Relaxed crystal structures

Li2GeTe3 (C2/m), relaxed in r2SCAN+rVV10:
{"group": "C2/m", "cell": {"a": 7.001, "b": 12.057, "c": 7.371, "beta": 108.71}, "sites": [["Ge", "4g", 0, 0.1673, 0], ["Li", "2b", 0, 0.5, 0], ["Li", "2c", 0, 0, 0.5], ["Li", "4h", 0, 0.6735, 0.5], ["Te", "4i", 0.2293, 0, 0.2447], ["Te", "8j", 0.2521, 0.3266, 0.2358]]}
